Relaxed structures from a DFT study of interstitial O at the coincidence interface of tetragonal WSi2(110) with N-terminated TiN(111)

They can include metastable forms and reference structures, such as a clean host or a free molecule. Learned potentials proposed many of the starting structures, and made any amorphous part.

A periodic cell (N36OSi52Ti27W26), relaxed in r2SCAN with the first 30 atoms held:
142
Lattice="9.0291 0 0 4.4596 7.8509 0 0.211 0.8546 23.8092" pbc="T T T"
Ti 1.488 0.871 19.346
Ti 7.527 0.857 19.289
Ti 6.018 3.502 19.304
Ti 9.008 3.496 19.255
Ti 4.458 6.132 19.273
Ti 7.488 6.1 19.286
Ti 10.525 6.139 19.298
Ti 4.536 0.872 19.383
Ti 3.003 3.52 19.427
N 1.38 2.684 20.333
N 7.472 7.735 20.333
N 4.603 2.68 20.39
N 3.004 5.223 20.354
N 8.992 5.24 20.44
N 4.514 7.879 20.362
N 10.48 7.886 20.368
N 7.53 2.649 20.507
N 6.009 5.255 20.503
W 7.517 4.397 21.996
Si 5.136 3.008 22.128
Si 9.947 2.996 22.067
Si 9.708 5.662 22.109
Si 7.502 7.181 22.072
Si 7.518 1.8 22.158
Si 5.261 5.669 22.156
W 2.986 4.462 22.406
W 5.163 8.274 22.364
W 9.798 8.267 22.392
Si 12.005 7.001 22.517
Si 2.984 1.752 22.559
Si 8.387 4.157 0.605
Si 6.179 0.261 0.749
W 8.424 1.562 0.732
Si 1.636 2.887 0.745
Si 6.19 2.878 0.668
W 6.148 5.471 0.73
Si 8.408 6.767 0.74
Si 1.653 0.238 0.816
W 3.934 1.565 0.803
Si 3.908 4.164 0.754
W 10.648 5.476 0.809
Si 3.894 6.798 0.789
Si 2.812 0.907 3.026
Si 7.326 0.911 2.994
Si 5.048 2.209 3.025
Si 9.543 2.206 3.002
W 2.78 3.51 3.028
W 7.293 3.516 3.005
Si 5.043 4.828 2.99
Si 9.541 4.822 3.015
Si 7.267 6.118 2.996
Si 11.769 6.12 3.021
W 5.008 7.438 3.031
W 9.52 7.445 3.028
Si 1.666 0.238 5.294
Si 6.184 0.234 5.28
W 8.439 1.549 5.277
W 3.927 1.555 5.288
Si 1.663 2.862 5.283
Si 6.186 2.865 5.271
Si 3.894 4.16 5.283
Si 8.414 4.158 5.282
W 6.155 5.474 5.273
W 10.669 5.47 5.288
Si 3.891 6.787 5.287
Si 8.416 6.788 5.269
W 7.318 3.489 7.534
Si 5.035 4.824 7.529
Si 7.298 6.125 7.506
W 4.997 7.449 7.54
W 9.525 7.426 7.541
Si 2.819 0.901 7.553
Si 7.317 0.888 7.553
Si 5.057 2.195 7.563
Si 9.569 2.205 7.567
W 2.775 3.506 7.565
Si 9.551 4.815 7.6
Si 11.78 6.103 7.575
W 6.136 5.488 9.628
Si 6.183 8.128 9.72
W 3.968 1.534 9.822
W 8.441 1.537 9.785
Si 6.198 2.852 9.815
Si 3.933 4.132 9.779
Si 8.295 4.261 9.844
Si 10.632 8.092 9.794
Si 1.71 2.794 9.942
W 10.635 5.496 9.877
Si 8.369 6.796 9.86
Si 3.801 6.854 9.914
O 4.855 6.465 11.223
Si 5.234 4.923 11.823
W 9.357 3.526 11.978
W 3.03 3.603 12.108
Si 8.209 1.202 12.16
Si 4.345 0.891 12.259
Si 10.446 6.117 12.253
N 10.265 7.789 12.973
N 4.482 2.442 13.243
N 7.647 2.562 13.195
N 9.125 5.256 13.175
N 11.854 5.397 13.228
N 1.546 2.594 13.316
N 5.992 5.228 13.32
N 7.571 7.936 13.286
N 13.392 7.999 13.339
Ti 7.537 4.332 14.226
Ti 6.025 7.067 14.257
Ti 6.023 1.805 14.448
Ti 4.439 4.336 14.397
Ti 12.064 6.975 14.448
Ti 2.945 1.783 14.454
Ti 10.557 4.354 14.514
Ti 8.935 6.96 14.485
Ti 9.127 1.802 14.55
N 4.534 0.877 15.645
N 7.512 0.891 15.63
N 6.02 3.502 15.578
N 8.991 3.544 15.648
N 4.474 6.135 15.582
N 7.468 6.109 15.572
N 1.539 0.847 15.663
N 3.032 3.51 15.683
N 10.505 6.142 15.665
Ti 7.512 2.632 16.844
Ti 8.974 5.248 16.819
Ti 6.014 5.251 16.765
Ti 1.54 2.632 16.882
Ti 4.503 2.62 16.867
Ti 2.965 5.256 16.872
Ti 4.451 7.882 16.865
Ti 7.482 7.876 16.854
Ti 10.513 7.862 16.882
N 5.987 6.972 18.035
N 3.022 1.758 18.11
N 6.024 1.767 18.07
N 9.027 1.765 18.064
N 4.508 4.372 18.059
N 7.481 4.382 18.052
N 10.513 4.38 18.069
N 8.985 6.984 18.058
N 12.005 6.989 18.1

A periodic cell (N36OSi52Ti27W26), relaxed in r2SCAN with the first 30 atoms held:
142
Lattice="9.0291 0 0 4.4596 7.8509 0 0.211 0.8546 23.8092" pbc="T T T"
Ti 1.488 0.871 19.346
Ti 7.527 0.857 19.289
Ti 6.018 3.502 19.304
Ti 9.008 3.496 19.255
Ti 4.458 6.132 19.273
Ti 7.488 6.1 19.286
Ti 10.525 6.139 19.298
Ti 4.536 0.872 19.383
Ti 3.003 3.52 19.427
N 1.38 2.684 20.333
N 7.472 7.735 20.333
N 4.603 2.68 20.39
N 3.004 5.223 20.354
N 8.992 5.24 20.44
N 4.514 7.879 20.362
N 10.48 7.886 20.368
N 7.53 2.649 20.507
N 6.009 5.255 20.503
W 7.517 4.397 21.996
Si 5.136 3.008 22.128
Si 9.947 2.996 22.067
Si 9.708 5.662 22.109
Si 7.502 7.181 22.072
Si 7.518 1.8 22.158
Si 5.261 5.669 22.156
W 2.986 4.462 22.406
W 5.163 8.274 22.364
W 9.798 8.267 22.392
Si 12.005 7.001 22.517
Si 2.984 1.752 22.559
Si 8.386 4.159 0.607
Si 6.179 0.262 0.75
W 8.424 1.563 0.732
Si 1.636 2.888 0.745
Si 6.19 2.88 0.669
W 6.148 5.473 0.731
Si 8.408 6.768 0.741
Si 1.653 0.24 0.816
W 3.934 1.567 0.803
Si 3.908 4.166 0.754
W 10.648 5.477 0.81
Si 3.895 6.8 0.788
Si 2.815 0.911 3.025
Si 7.326 0.915 2.994
Si 5.048 2.211 3.029
Si 9.543 2.209 3.003
W 2.781 3.512 3.03
W 7.293 3.519 3.005
Si 5.044 4.831 2.992
Si 9.54 4.824 3.016
Si 7.267 6.12 2.998
Si 11.769 6.122 3.018
W 5.008 7.441 3.032
W 9.521 7.448 3.029
Si 1.672 0.243 5.283
Si 6.184 0.24 5.28
W 3.927 1.558 5.293
W 8.435 1.56 5.279
Si 1.665 2.863 5.284
Si 6.187 2.868 5.274
Si 3.896 4.162 5.285
Si 8.411 4.16 5.29
W 6.159 5.472 5.278
W 10.671 5.472 5.286
Si 3.893 6.789 5.284
Si 8.416 6.793 5.271
Si 5.039 4.82 7.537
Si 7.286 6.154 7.512
W 9.53 7.426 7.541
W 5.005 7.458 7.512
Si 2.808 0.892 7.582
Si 7.317 0.894 7.552
Si 5.037 2.198 7.568
Si 9.574 2.203 7.564
W 2.777 3.504 7.569
W 7.307 3.496 7.575
Si 9.568 4.823 7.573
Si 11.788 6.121 7.564
W 6.137 5.495 9.646
Si 8.436 4.255 9.735
W 3.958 1.501 9.822
W 8.468 1.492 9.78
Si 3.894 4.191 9.785
Si 3.927 6.804 9.792
Si 6.133 8.018 9.837
Si 10.67 8.038 9.8
Si 1.728 2.735 9.938
Si 6.194 2.702 9.893
W 10.665 5.495 9.87
Si 8.382 6.782 9.868
O 6.359 3.803 11.188
Si 5.256 4.91 11.835
W 9.364 3.523 11.965
W 3.015 3.621 12.102
Si 8.231 1.184 12.155
Si 10.449 6.119 12.247
Si 4.336 0.891 12.261
N 10.258 7.789 12.971
N 4.473 2.449 13.24
N 7.672 2.533 13.216
N 9.118 5.252 13.161
N 11.847 5.404 13.229
N 1.542 2.59 13.312
N 5.96 5.273 13.347
N 7.567 7.939 13.292
N 4.385 7.959 13.304
Ti 7.532 4.33 14.23
Ti 6.024 7.074 14.252
Ti 6.029 1.806 14.437
Ti 4.44 4.335 14.404
Ti 2.944 1.788 14.458
Ti 10.551 4.348 14.506
Ti 8.936 6.958 14.484
Ti 12.06 6.968 14.454
Ti 9.127 1.794 14.555
N 4.535 0.876 15.643
N 7.514 0.885 15.624
N 6.018 3.501 15.575
N 8.988 3.543 15.642
N 4.468 6.136 15.592
N 7.468 6.109 15.574
N 1.54 0.845 15.665
N 3.027 3.511 15.683
N 10.502 6.139 15.664
Ti 7.508 2.631 16.838
Ti 8.977 5.246 16.817
Ti 6.014 5.251 16.767
Ti 1.537 2.631 16.88
Ti 4.505 2.62 16.864
Ti 2.957 5.254 16.875
Ti 4.453 7.881 16.867
Ti 7.48 7.876 16.854
Ti 10.514 7.866 16.88
N 5.987 6.971 18.037
N 3.022 1.758 18.108
N 6.023 1.767 18.07
N 9.026 1.764 18.064
N 4.507 4.372 18.058
N 7.481 4.381 18.05
N 10.511 4.379 18.071
N 8.985 6.983 18.057
N 12.004 6.988 18.099

A periodic cell (N36OSi52Ti27W26), relaxed in r2SCAN with the first 30 atoms held:
142
Lattice="9.0291 0 0 4.4596 7.8509 0 0.211 0.8546 23.8092" pbc="T T T"
Ti 1.488 0.871 19.346
Ti 7.527 0.857 19.289
Ti 6.018 3.502 19.304
Ti 9.008 3.496 19.255
Ti 4.458 6.132 19.273
Ti 7.488 6.1 19.286
Ti 10.525 6.139 19.298
Ti 4.536 0.872 19.383
Ti 3.003 3.52 19.427
N 1.38 2.684 20.333
N 7.472 7.735 20.333
N 4.603 2.68 20.39
N 3.004 5.223 20.354
N 8.992 5.24 20.44
N 4.514 7.879 20.362
N 10.48 7.886 20.368
N 7.53 2.649 20.507
N 6.009 5.255 20.503
W 7.517 4.397 21.996
Si 5.136 3.008 22.128
Si 9.947 2.996 22.067
Si 9.708 5.662 22.109
Si 7.502 7.181 22.072
Si 7.518 1.8 22.158
Si 5.261 5.669 22.156
W 2.986 4.462 22.406
W 5.163 8.274 22.364
W 9.798 8.267 22.392
Si 12.005 7.001 22.517
Si 2.984 1.752 22.559
Si 8.378 4.175 0.608
Si 6.173 0.28 0.749
W 8.416 1.581 0.727
Si 6.182 2.897 0.669
Si 10.656 2.904 0.745
W 6.14 5.491 0.729
Si 8.399 6.784 0.742
Si 1.645 0.258 0.817
W 3.927 1.584 0.801
Si 3.901 4.182 0.754
W 10.639 5.494 0.808
Si 3.885 6.817 0.789
Si 2.8 0.941 3.026
Si 7.312 0.945 2.993
Si 5.035 2.243 3.03
Si 9.531 2.24 3.004
W 2.765 3.542 3.024
W 7.28 3.549 3.001
Si 5.028 4.86 2.991
Si 9.525 4.854 3.019
Si 7.255 6.151 2.997
Si 11.755 6.152 3.022
W 4.993 7.472 3.028
W 9.508 7.479 3.023
Si 1.655 0.288 5.28
Si 6.167 0.286 5.279
W 3.909 1.604 5.282
W 8.415 1.603 5.271
Si 1.644 2.909 5.297
Si 6.165 2.912 5.279
Si 3.873 4.205 5.286
Si 8.391 4.204 5.296
W 6.137 5.516 5.261
W 10.648 5.515 5.278
Si 3.869 6.829 5.287
Si 8.397 6.837 5.269
Si 5.002 4.872 7.518
Si 7.277 6.204 7.483
W 4.976 7.519 7.492
W 9.511 7.488 7.524
Si 2.776 0.946 7.586
Si 7.296 0.949 7.551
Si 5.011 2.254 7.585
Si 9.543 2.263 7.567
W 2.749 3.564 7.568
W 7.285 3.553 7.559
Si 9.528 4.872 7.609
Si 11.757 6.172 7.577
W 6.09 5.612 9.582
W 3.897 1.55 9.807
W 8.448 1.56 9.779
Si 8.277 4.344 9.846
Si 3.895 6.864 9.794
Si 8.349 6.854 9.811
Si 6.091 8.092 9.85
Si 10.639 8.133 9.793
Si 1.687 2.806 9.917
Si 6.155 2.843 9.915
Si 3.924 4.264 9.856
W 10.615 5.545 9.869
O 6.132 3.091 11.561
Si 5.586 4.644 11.738
W 9.341 3.529 11.98
W 2.958 3.601 12.095
Si 8.226 1.169 12.164
Si 10.443 6.129 12.245
Si 4.32 0.907 12.257
N 10.258 7.8 12.982
N 9.127 5.253 13.182
N 11.866 5.378 13.201
N 4.411 2.433 13.286
N 7.745 2.505 13.281
N 1.539 2.582 13.317
N 6.006 5.201 13.316
N 4.4 7.942 13.305
N 7.564 7.919 13.291
Ti 6.028 7.019 14.208
Ti 4.438 4.328 14.322
Ti 7.563 4.302 14.269
Ti 6.035 1.787 14.435
Ti 12.071 6.944 14.439
Ti 2.934 1.765 14.482
Ti 10.546 4.333 14.515
Ti 8.942 6.945 14.48
Ti 9.133 1.765 14.585
N 4.538 0.861 15.647
N 7.516 0.865 15.628
N 6.017 3.483 15.573
N 4.48 6.115 15.572
N 7.473 6.095 15.574
N 1.546 0.812 15.671
N 3.04 3.504 15.677
N 9.002 3.525 15.663
N 10.512 6.13 15.662
Ti 7.522 2.615 16.845
Ti 6.012 5.229 16.755
Ti 8.99 5.236 16.823
Ti 1.531 2.622 16.897
Ti 4.509 2.608 16.866
Ti 2.967 5.24 16.866
Ti 4.465 7.866 16.868
Ti 7.481 7.86 16.86
Ti 10.517 7.859 16.877
N 7.483 4.375 18.05
N 5.988 6.958 18.038
N 3.025 1.751 18.109
N 6.024 1.762 18.069
N 9.029 1.753 18.07
N 4.509 4.367 18.056
N 10.52 4.373 18.072
N 8.991 6.976 18.059
N 12.006 6.979 18.097

A periodic cell (N36OSi52Ti27W26), relaxed in r2SCAN with the first 30 atoms held:
142
Lattice="9.0291 0 0 4.4596 7.8509 0 0.211 0.8546 23.8092" pbc="T T T"
Ti 1.488 0.871 19.346
Ti 7.527 0.857 19.289
Ti 6.018 3.502 19.304
Ti 9.008 3.496 19.255
Ti 4.458 6.132 19.273
Ti 7.488 6.1 19.286
Ti 10.525 6.139 19.298
Ti 4.536 0.872 19.383
Ti 3.003 3.52 19.427
N 1.38 2.684 20.333
N 7.472 7.735 20.333
N 4.603 2.68 20.39
N 3.004 5.223 20.354
N 8.992 5.24 20.44
N 4.514 7.879 20.362
N 10.48 7.886 20.368
N 7.53 2.649 20.507
N 6.009 5.255 20.503
W 7.517 4.397 21.996
Si 5.136 3.008 22.128
Si 9.947 2.996 22.067
Si 9.708 5.662 22.109
Si 7.502 7.181 22.072
Si 7.518 1.8 22.158
Si 5.261 5.669 22.156
W 2.986 4.462 22.406
W 5.163 8.274 22.364
W 9.798 8.267 22.392
Si 12.005 7.001 22.517
Si 2.984 1.752 22.559
Si 8.397 4.149 0.605
Si 6.19 0.252 0.747
W 8.436 1.553 0.734
Si 1.648 2.879 0.745
Si 6.201 2.87 0.664
W 6.159 5.462 0.732
Si 8.418 6.759 0.738
Si 1.664 0.228 0.815
W 3.944 1.557 0.804
Si 3.919 4.156 0.752
W 10.659 5.468 0.811
Si 3.907 6.79 0.787
Si 2.833 0.894 3.024
Si 7.348 0.898 2.99
Si 5.066 2.194 3.024
Si 9.565 2.191 3.003
W 2.802 3.496 3.033
W 7.314 3.501 3.005
Si 5.064 4.814 2.991
Si 9.562 4.808 3.012
Si 7.286 6.102 2.995
Si 11.792 6.106 3.014
W 5.028 7.425 3.034
W 9.54 7.432 3.029
Si 1.698 0.216 5.29
Si 6.217 0.215 5.262
W 3.954 1.535 5.295
W 8.472 1.53 5.288
Si 1.698 2.841 5.286
Si 6.215 2.844 5.264
Si 3.924 4.139 5.291
Si 8.44 4.135 5.269
W 10.705 5.449 5.286
W 6.185 5.451 5.283
Si 3.926 6.765 5.293
Si 8.442 6.77 5.264
Si 7.353 0.861 7.546
Si 5.08 2.162 7.55
W 7.347 3.473 7.545
Si 9.617 4.811 7.529
Si 7.326 6.111 7.507
W 9.571 7.403 7.516
Si 2.839 0.871 7.586
Si 9.611 2.172 7.568
W 2.817 3.481 7.593
Si 5.078 4.794 7.565
Si 11.829 6.086 7.584
W 5.048 7.415 7.557
Si 8.501 4.152 9.677
W 6.189 5.453 9.721
Si 8.46 6.816 9.745
W 3.99 1.478 9.812
W 8.474 1.482 9.79
Si 6.204 2.717 9.765
Si 4.008 4.065 9.841
Si 3.964 6.767 9.845
Si 10.687 8.032 9.801
W 10.661 5.48 9.863
Si 6.171 8.018 9.877
Si 1.729 2.743 9.979
O 7.635 4.537 11.106
Si 5.062 5.125 11.819
W 9.257 3.579 12.007
W 2.997 3.63 12.086
Si 8.188 1.186 12.159
Si 4.335 0.9 12.261
Si 10.44 6.122 12.262
N 10.251 7.802 12.964
N 4.46 2.47 13.22
N 7.64 2.541 13.204
N 9.137 5.294 13.243
N 1.491 2.628 13.305
N 5.919 5.268 13.292
N 11.813 5.422 13.264
N 7.554 7.954 13.286
N 13.387 7.962 13.301
Ti 7.511 4.353 14.232
Ti 6.016 7.083 14.252
Ti 2.9 1.817 14.432
Ti 5.997 1.825 14.432
Ti 4.431 4.342 14.398
Ti 10.537 4.376 14.528
Ti 8.916 6.973 14.489
Ti 12.046 6.98 14.475
Ti 9.073 1.776 14.584
N 4.521 0.893 15.642
N 7.492 0.897 15.628
N 6.001 3.511 15.571
N 8.97 3.553 15.643
N 4.46 6.141 15.592
N 7.448 6.118 15.568
N 1.525 0.86 15.656
N 3.011 3.514 15.679
N 10.488 6.152 15.678
Ti 7.494 2.643 16.84
Ti 6.001 5.259 16.765
Ti 8.955 5.257 16.825
Ti 7.465 7.888 16.845
Ti 1.523 2.637 16.876
Ti 4.484 2.63 16.862
Ti 2.953 5.255 16.885
Ti 4.447 7.887 16.869
Ti 10.515 7.876 16.877
N 5.982 6.976 18.037
N 3.015 1.764 18.108
N 6.013 1.771 18.072
N 9.016 1.768 18.065
N 4.502 4.375 18.061
N 7.473 4.386 18.054
N 10.504 4.383 18.072
N 8.978 6.992 18.056
N 11.998 6.994 18.103

A periodic cell (N36OSi52Ti27W26), relaxed in r2SCAN with the first 30 atoms held:
142
Lattice="9.0291 0 0 4.4596 7.8509 0 0.211 0.8546 23.8092" pbc="T T T"
Ti 1.488 0.871 19.346
Ti 7.527 0.857 19.289
Ti 6.018 3.502 19.304
Ti 9.008 3.496 19.255
Ti 4.458 6.132 19.273
Ti 7.488 6.1 19.286
Ti 10.525 6.139 19.298
Ti 4.536 0.872 19.383
Ti 3.003 3.52 19.427
N 1.38 2.684 20.333
N 7.472 7.735 20.333
N 4.603 2.68 20.39
N 3.004 5.223 20.354
N 8.992 5.24 20.44
N 4.514 7.879 20.362
N 10.48 7.886 20.368
N 7.53 2.649 20.507
N 6.009 5.255 20.503
W 7.517 4.397 21.996
Si 5.136 3.008 22.128
Si 9.947 2.996 22.067
Si 9.708 5.662 22.109
Si 7.502 7.181 22.072
Si 7.518 1.8 22.158
Si 5.261 5.669 22.156
W 2.986 4.462 22.406
W 5.163 8.274 22.364
W 9.798 8.267 22.392
Si 12.005 7.001 22.517
Si 2.984 1.752 22.559
Si 8.388 4.168 0.6
Si 6.182 0.273 0.739
W 8.426 1.574 0.718
Si 6.192 2.89 0.655
Si 10.665 2.898 0.736
Si 3.91 4.176 0.746
W 6.15 5.484 0.718
Si 8.409 6.778 0.732
Si 1.654 0.25 0.809
W 3.937 1.578 0.793
W 10.648 5.487 0.801
Si 3.895 6.81 0.781
Si 2.816 0.93 3.011
Si 7.33 0.934 2.977
Si 5.052 2.23 3.011
Si 9.547 2.227 2.989
W 2.782 3.53 3.012
W 7.297 3.537 2.983
Si 5.046 4.848 2.973
Si 9.543 4.842 3.001
Si 7.271 6.139 2.977
Si 11.772 6.141 3.006
W 5.01 7.46 3.014
W 9.526 7.468 3.009
W 6.161 5.502 5.24
Si 8.426 6.822 5.241
Si 1.677 0.272 5.26
Si 6.192 0.268 5.254
W 3.93 1.586 5.266
W 8.442 1.584 5.254
Si 1.669 2.893 5.281
Si 6.189 2.894 5.254
Si 3.893 4.186 5.255
Si 8.418 4.189 5.255
W 10.673 5.498 5.264
Si 3.893 6.815 5.267
Si 7.324 6.195 7.44
Si 7.32 0.926 7.526
Si 5.047 2.225 7.548
Si 9.567 2.238 7.543
W 7.318 3.531 7.517
Si 5.026 4.848 7.467
W 5.004 7.493 7.488
W 9.541 7.47 7.498
Si 2.816 0.937 7.564
W 2.778 3.538 7.557
Si 9.565 4.851 7.585
Si 11.781 6.15 7.555
W 6.201 5.58 9.514
Si 6.187 2.882 9.74
Si 3.917 6.828 9.737
W 8.436 1.541 9.775
W 3.955 1.553 9.814
Si 3.987 4.244 9.839
Si 8.331 4.288 9.818
Si 8.414 6.84 9.776
Si 6.133 8.098 9.792
Si 10.656 8.1 9.796
Si 1.703 2.792 9.913
W 10.653 5.517 9.852
O 4.482 4.471 11.577
Si 5.873 5.302 11.778
W 9.296 3.501 11.971
W 2.867 3.509 12.124
Si 8.174 1.154 12.15
Si 4.327 0.899 12.262
Si 10.448 6.085 12.255
N 10.264 7.773 12.978
N 7.627 2.521 13.201
N 9.103 5.243 13.183
N 4.433 2.439 13.272
N 1.517 2.559 13.329
N 11.806 5.321 13.263
N 4.361 7.933 13.292
N 7.571 7.921 13.301
N 6.051 5.268 13.417
Ti 7.573 4.289 14.282
Ti 6.015 7.087 14.327
Ti 6.01 1.789 14.448
Ti 4.431 4.309 14.416
Ti 12.058 6.948 14.444
Ti 2.952 1.736 14.504
Ti 9.117 1.78 14.539
Ti 8.929 6.943 14.485
Ti 10.517 4.334 14.552
N 7.505 0.866 15.624
N 6.012 3.489 15.583
N 4.47 6.117 15.586
N 7.481 6.105 15.609
N 1.524 0.837 15.687
N 4.529 0.866 15.655
N 3.026 3.5 15.69
N 8.977 3.518 15.668
N 10.502 6.123 15.669
Ti 7.504 2.623 16.84
Ti 6.006 5.238 16.773
Ti 8.978 5.236 16.84
Ti 1.529 2.615 16.873
Ti 4.505 2.617 16.874
Ti 2.972 5.254 16.882
Ti 10.5 7.847 16.883
Ti 4.449 7.859 16.866
Ti 7.484 7.872 16.876
N 5.984 6.968 18.043
N 3.021 1.753 18.116
N 6.021 1.76 18.073
N 9.021 1.757 18.066
N 4.507 4.366 18.064
N 7.481 4.37 18.059
N 10.512 4.372 18.073
N 8.985 6.977 18.066
N 12.001 6.987 18.102

A periodic cell (N36OSi52Ti27W26), relaxed in r2SCAN with the first 30 atoms held:
142
Lattice="9.0291 0 0 4.4596 7.8509 0 0.211 0.8546 23.8092" pbc="T T T"
Ti 1.488 0.871 19.346
Ti 7.527 0.857 19.289
Ti 6.018 3.502 19.304
Ti 9.008 3.496 19.255
Ti 4.458 6.132 19.273
Ti 7.488 6.1 19.286
Ti 10.525 6.139 19.298
Ti 4.536 0.872 19.383
Ti 3.003 3.52 19.427
N 1.38 2.684 20.333
N 7.472 7.735 20.333
N 4.603 2.68 20.39
N 3.004 5.223 20.354
N 8.992 5.24 20.44
N 4.514 7.879 20.362
N 10.48 7.886 20.368
N 7.53 2.649 20.507
N 6.009 5.255 20.503
W 7.517 4.397 21.996
Si 5.136 3.008 22.128
Si 9.947 2.996 22.067
Si 9.708 5.662 22.109
Si 7.502 7.181 22.072
Si 7.518 1.8 22.158
Si 5.261 5.669 22.156
W 2.986 4.462 22.406
W 5.163 8.274 22.364
W 9.798 8.267 22.392
Si 12.005 7.001 22.517
Si 2.984 1.752 22.559
Si 8.395 4.149 0.606
Si 6.188 0.254 0.748
W 8.434 1.553 0.727
Si 1.643 2.879 0.745
Si 6.198 2.87 0.667
W 6.156 5.463 0.725
Si 8.415 6.759 0.739
Si 1.662 0.229 0.816
W 3.942 1.558 0.8
Si 3.917 4.157 0.752
W 10.656 5.468 0.806
Si 3.902 6.789 0.789
Si 2.827 0.891 3.026
Si 7.342 0.896 2.992
Si 5.062 2.193 3.025
Si 9.56 2.191 3.002
W 2.794 3.494 3.022
W 7.309 3.501 2.995
Si 5.057 4.812 2.988
Si 9.557 4.807 3.014
Si 7.284 6.104 2.993
Si 11.787 6.105 3.02
W 5.023 7.424 3.026
W 9.537 7.431 3.019
Si 1.692 0.216 5.296
Si 6.211 0.214 5.277
W 3.948 1.531 5.278
W 8.461 1.527 5.266
Si 1.687 2.838 5.291
Si 6.203 2.84 5.264
Si 3.914 4.135 5.283
Si 8.438 4.137 5.27
W 6.178 5.449 5.257
W 10.694 5.449 5.276
Si 3.915 6.762 5.291
Si 8.441 6.77 5.264
W 7.348 3.455 7.503
Si 5.054 4.784 7.51
Si 7.332 6.12 7.476
W 5.037 7.42 7.522
W 9.566 7.404 7.524
Si 2.837 0.867 7.594
Si 7.354 0.862 7.553
Si 5.077 2.161 7.566
Si 9.6 2.167 7.569
W 2.805 3.471 7.564
Si 9.581 4.783 7.581
Si 11.812 6.074 7.598
W 6.208 5.411 9.573
W 3.985 1.488 9.836
W 8.464 1.539 9.794
Si 6.228 2.83 9.793
Si 3.991 4.138 9.842
Si 8.356 4.201 9.777
Si 8.412 6.748 9.809
Si 6.171 7.979 9.842
Si 10.697 8.031 9.795
Si 1.729 2.728 9.947
W 10.627 5.429 9.852
Si 3.92 6.779 9.913
O 4.084 6.592 11.571
Si 5.152 5.323 11.751
W 9.299 3.482 11.998
W 2.998 3.562 12.093
Si 8.173 1.131 12.181
Si 10.463 6.075 12.247
Si 4.355 0.87 12.257
N 10.285 7.761 12.979
N 4.479 2.448 13.222
N 7.637 2.55 13.195
N 9.106 5.245 13.17
N 1.522 2.61 13.31
N 5.936 5.305 13.296
N 11.806 5.329 13.278
N 7.573 7.942 13.297
N 13.4 8.047 13.435
Ti 7.485 4.358 14.196
Ti 4.428 4.336 14.301
Ti 6.007 7.093 14.302
Ti 2.941 1.789 14.447
Ti 6.022 1.821 14.431
Ti 8.924 6.955 14.474
Ti 12.046 6.98 14.47
Ti 9.112 1.819 14.585
Ti 10.514 4.353 14.555
N 4.528 0.882 15.64
N 7.492 0.897 15.645
N 6.001 3.515 15.559
N 4.459 6.138 15.589
N 7.455 6.114 15.572
N 1.533 0.866 15.681
N 3.031 3.52 15.67
N 8.96 3.561 15.66
N 10.491 6.145 15.67
Ti 7.506 2.646 16.844
Ti 5.995 5.252 16.758
Ti 8.958 5.259 16.825
Ti 1.528 2.628 16.897
Ti 4.493 2.628 16.86
Ti 2.961 5.254 16.872
Ti 4.444 7.896 16.875
Ti 7.475 7.886 16.858
Ti 10.5 7.863 16.882
N 5.981 6.974 18.036
N 3.02 1.766 18.109
N 6.015 1.771 18.067
N 9.02 1.771 18.072
N 4.504 4.375 18.058
N 7.47 4.385 18.055
N 10.508 4.383 18.071
N 8.979 6.991 18.062
N 12.001 6.991 18.099
